Relaxed surfaces of ReSiCoAl (F-43m)

Miller indices refer to the conventional cell with roughly a = 5.8 Å. A slab's termination, or an adsorbate's site, needn't be the most stable one. Unless it was free, the lattice is the bulk crystal's, which may come from another functional.

A (110) slab (5 Al, 5 Co, 5 Re and 5 Si atoms), relaxed in RPBE:
20
Lattice="4.1593 0 0 0 5.8822 0 0 0 22.8387" pbc="T T F"
Al 2.08 4.316 7.004
Re 0 0.022 7.252
Si 2.08 1.453 7.344
Co 0 2.902 7.387
Re 2.08 2.992 9.337
Si 0 4.469 9.296
Al 0 1.458 9.357
Co 2.08 5.881 9.354
Re 0 0.008 11.419
Si 2.08 1.517 11.419
Co 0 2.945 11.419
Al 2.08 4.425 11.419
Al 0 1.458 13.482
Re 2.08 2.992 13.501
Si 0 4.469 13.543
Co 2.08 5.881 13.484
Si 2.08 1.453 15.495
Co 0 2.902 15.452
Re 0 0.022 15.587
Al 2.08 4.316 15.835

A (110) slab with CO2H added as an adsorbate (10 Al, 1 C, 10 Co, 1 H, 2 O, 10 Re and 10 Si atoms), relaxed in RPBE with the first 24 atoms held:
44
Lattice="4.1593 5.8822 0 -4.1593 5.8822 0 0 0 22.8387" pbc="T T F"
Al -2.08 4.316 5.754
Al 2.08 4.316 5.754
Re 0 0.022 6.002
Re 0 5.904 6.002
Co 0 2.902 6.137
Si -2.08 7.335 6.094
Si 2.08 7.335 6.094
Co 0 8.784 6.137
Si 0 4.469 8.046
Si 0 10.351 8.046
Al 0 1.458 8.107
Re -2.08 2.992 8.087
Re 2.08 2.992 8.087
Co -2.08 5.881 8.104
Co 2.08 5.881 8.104
Al 0 7.34 8.107
Re 0 0.008 10.169
Co 0 2.945 10.169
Al -2.08 4.425 10.169
Al 2.08 4.425 10.169
Re 0 5.89 10.169
Si -2.08 7.399 10.169
Si 2.08 7.399 10.169
Co 0 8.827 10.169
Al 0.041 1.52 12.197
Re -2.074 2.988 12.244
Co -2.106 5.9 12.234
Co 2.094 5.911 12.201
Al -0.003 7.335 12.188
Si 0.033 10.329 12.235
Si 0 4.456 12.266
Re 2.12 3.05 12.396
Co -0.007 8.717 14.131
Co -0.047 2.867 14.213
Si 2.055 7.326 14.23
Re 4.063 5.829 14.345
Re -0.005 5.891 14.283
Si -2.167 7.227 14.295
Al -2.105 4.347 14.527
Al 1.936 4.212 14.943
C 3.612 5.372 16.339
O 2.665 4.539 16.674
O -4.05 5.913 17.387
H 3.872 5.532 18.201

A (110) slab with CO2H added as an adsorbate (10 Al, 1 C, 10 Co, 1 H, 2 O, 10 Re and 10 Si atoms), relaxed in RPBE with the first 24 atoms held:
44
Lattice="4.1593 5.8822 0 -4.1593 5.8822 0 0 0 22.8387" pbc="T T F"
Al -2.08 4.316 5.754
Al 2.08 4.316 5.754
Re 0 0.022 6.002
Re 0 5.904 6.002
Co 0 2.902 6.137
Si -2.08 7.335 6.094
Si 2.08 7.335 6.094
Co 0 8.784 6.137
Si 0 4.469 8.046
Si 0 10.351 8.046
Al 0 1.458 8.107
Re -2.08 2.992 8.087
Re 2.08 2.992 8.087
Co -2.08 5.881 8.104
Co 2.08 5.881 8.104
Al 0 7.34 8.107
Re 0 0.008 10.169
Co 0 2.945 10.169
Al -2.08 4.425 10.169
Al 2.08 4.425 10.169
Re 0 5.89 10.169
Si -2.08 7.399 10.169
Si 2.08 7.399 10.169
Co 0 8.827 10.169
Si 0.072 4.376 12.137
Co -2.071 5.955 12.134
Co 2.087 5.873 12.219
Al 0.076 7.358 12.219
Re -2.045 8.853 12.241
Si 0.037 10.319 12.249
Al 0 1.46 12.276
Re -2.017 3.044 12.462
Re -0.366 5.667 14.145
Si -2.167 7.371 14.246
Si 1.918 7.04 14.264
Co -0.085 8.579 14.263
Re 0.072 11.643 14.307
Co 0.072 2.841 14.514
Al 2.019 4.368 14.504
Al -2.254 3.967 15.094
C -0.41 2.888 16.341
O -1.557 3.35 16.729
H 1.168 2.111 17.007
O 0.34 2.47 17.378

A (110) slab with CO2H added as an adsorbate (10 Al, 1 C, 10 Co, 1 H, 2 O, 10 Re and 10 Si atoms), relaxed in RPBE with the first 24 atoms held:
44
Lattice="4.1593 5.8822 0 -4.1593 5.8822 0 0 0 22.8387" pbc="T T F"
Al -2.08 4.316 5.754
Al 2.08 4.316 5.754
Re 0 0.022 6.002
Re 0 5.904 6.002
Co 0 2.902 6.137
Si -2.08 7.335 6.094
Si 2.08 7.335 6.094
Co 0 8.784 6.137
Si 0 4.469 8.046
Si 0 10.351 8.046
Al 0 1.458 8.107
Re -2.08 2.992 8.087
Re 2.08 2.992 8.087
Co -2.08 5.881 8.104
Co 2.08 5.881 8.104
Al 0 7.34 8.107
Re 0 0.008 10.169
Co 0 2.945 10.169
Al -2.08 4.425 10.169
Al 2.08 4.425 10.169
Re 0 5.89 10.169
Si -2.08 7.399 10.169
Si 2.08 7.399 10.169
Co 0 8.827 10.169
Al -0.017 1.448 12.206
Re 2.068 2.998 12.226
Co -2.054 5.906 12.204
Al 0.007 7.354 12.234
Si -0.004 10.336 12.242
Si -0.007 4.464 12.285
Co 2.041 5.89 12.252
Re -2.074 3.015 12.36
Co 0.008 2.86 14.154
Si -2.071 7.38 14.195
Co -0.013 8.803 14.175
Re -4.049 5.852 14.277
Si 2.081 7.212 14.281
Re -0.09 5.852 14.393
Al 2.092 4.391 14.474
Al -2.104 4.121 14.978
O -0.169 5.802 16.564
O -1.774 4.207 16.856
C -0.907 5.053 17.274
H -0.789 5.144 18.367

A (110) slab with CO2H added as an adsorbate (10 Al, 1 C, 10 Co, 1 H, 2 O, 10 Re and 10 Si atoms), relaxed in RPBE with the first 24 atoms held:
44
Lattice="4.1593 5.8822 0 -4.1593 5.8822 0 0 0 22.8387" pbc="T T F"
Al -2.08 4.316 5.754
Al 2.08 4.316 5.754
Re 0 0.022 6.002
Re 0 5.904 6.002
Co 0 2.902 6.137
Si -2.08 7.335 6.094
Si 2.08 7.335 6.094
Co 0 8.784 6.137
Si 0 4.469 8.046
Si 0 10.351 8.046
Al 0 1.458 8.107
Re -2.08 2.992 8.087
Re 2.08 2.992 8.087
Co -2.08 5.881 8.104
Co 2.08 5.881 8.104
Al 0 7.34 8.107
Re 0 0.008 10.169
Co 0 2.945 10.169
Al -2.08 4.425 10.169
Al 2.08 4.425 10.169
Re 0 5.89 10.169
Si -2.08 7.399 10.169
Si 2.08 7.399 10.169
Co 0 8.827 10.169
Co 2.075 5.951 12.111
Si 0.045 10.278 12.134
Al 0.057 1.467 12.236
Re -2.084 2.953 12.248
Si -0.005 4.388 12.189
Co -2.079 5.867 12.222
Al -0.034 7.332 12.299
Re 2.129 3.064 12.484
Re 0.186 5.63 14.247
Re 3.859 5.617 14.181
Si 2.05 7.284 14.21
Co -0.068 2.624 14.302
Si -2.164 7.001 14.285
Al -2.102 4.327 14.496
Co 0.074 8.571 14.517
Al 1.993 3.892 15.147
O 0.135 8.428 16.547
O 2.275 3.508 16.967
C -0.781 8.821 17.315
H -0.637 8.668 18.4

A (110) slab (10 Al, 10 Co, 10 Re and 10 Si atoms), relaxed in RPBE with the first 24 atoms held:
40
Lattice="4.1593 5.8822 0 -4.1593 5.8822 0 0 0 22.8387" pbc="T T F"
Al -2.08 4.316 5.754
Al 2.08 4.316 5.754
Re 0 0.022 6.002
Re 0 5.904 6.002
Co 0 2.902 6.137
Si -2.08 7.335 6.094
Si 2.08 7.335 6.094
Co 0 8.784 6.137
Si 0 4.469 8.046
Si 0 10.351 8.046
Al 0 1.458 8.107
Re -2.08 2.992 8.087
Re 2.08 2.992 8.087
Co -2.08 5.881 8.104
Co 2.08 5.881 8.104
Al 0 7.34 8.107
Re 0 0.008 10.169
Co 0 2.945 10.169
Al -2.08 4.425 10.169
Al 2.08 4.425 10.169
Re 0 5.89 10.169
Si -2.08 7.399 10.169
Si 2.08 7.399 10.169
Co 0 8.827 10.169
Al 0.004 1.458 12.231
Co -2.081 5.88 12.234
Co 2.08 5.881 12.238
Al -0.004 7.34 12.233
Re -2.079 2.985 12.251
Re 2.079 2.999 12.254
Si -0.005 4.466 12.288
Si 0.005 10.346 12.288
Co 0.007 2.893 14.205
Si -2.076 7.343 14.245
Si 2.082 7.314 14.245
Co -0.002 8.781 14.208
Re -4.144 5.9 14.333
Re -0.01 5.9 14.334
Al -2.077 4.297 14.586
Al 2.082 4.337 14.583
